Relaxed point defects in NiPt3 (R-3m)

Each is one defect in a periodic cell, named by the atoms that it adds and removes. Nearby atoms may have rearranged, and its site needn't be the most stable one. Unless it was free, the lattice is the bulk crystal's, which may come from another functional.

One Ni vacancy (Ni11Pt36, net moment 17.4 μB), relaxed in r2SCAN:
47
Lattice="8.2107 4.7404 0 0 -9.4809 0 2.7369 -3.1603 -8.8906" pbc="T T T"
Ni 8.212 -3.162 -8.889
Pt 9.596 -7.121 -6.873
Pt 2.737 -4.721 -6.871
Pt 4.087 -2.378 -6.865
Pt 2.737 -9.493 -6.848
Pt 5.472 -9.484 -6.842
Pt 4.106 -7.106 -6.84
Pt 6.848 -7.111 -6.844
Pt 5.462 -4.733 -6.848
Pt 8.212 -4.745 -6.838
Pt 6.837 -2.37 -6.843
Pt 9.583 -2.367 -6.843
Pt 8.222 0.003 -6.844
Pt 2.737 -1.584 -4.452
Pt 4.104 -8.694 -4.445
Pt 2.735 -6.323 -4.443
Pt 5.472 -6.32 -4.448
Pt 8.211 -6.317 -4.439
Pt 4.105 -3.95 -4.448
Pt 6.843 -3.951 -4.442
Pt 9.576 -3.954 -4.442
Pt 1.371 -3.947 -4.448
Pt 5.476 -1.581 -4.442
Pt 8.212 -1.578 -4.448
Pt 6.844 0.793 -4.445
Pt 2.735 -3.156 -2.052
Pt 6.842 -0.795 -2.051
Pt 2.725 -7.904 -2.047
Pt 1.364 -5.534 -2.047
Pt 4.111 -5.531 -2.048
Pt 6.86 -5.522 -2.025
Pt 5.486 -3.168 -2.042
Pt 8.21 -3.18 -2.02
Pt 1.351 -0.779 -2.018
Pt 4.1 -0.789 -2.046
Pt 5.475 1.584 -2.049
Pt 8.21 1.592 -2.043
Ni 1.358 -7.133 0.001
Ni 0 -4.74 0
Ni 2.736 -4.739 -0.001
Ni 5.498 -4.746 -0.001
Ni 1.358 -2.353 -0.001
Ni 4.105 -2.37 0
Ni 6.853 -2.388 0.001
Ni 2.713 0.005 0.001
Ni 4.105 2.37 0
Ni 6.852 2.392 -0.001
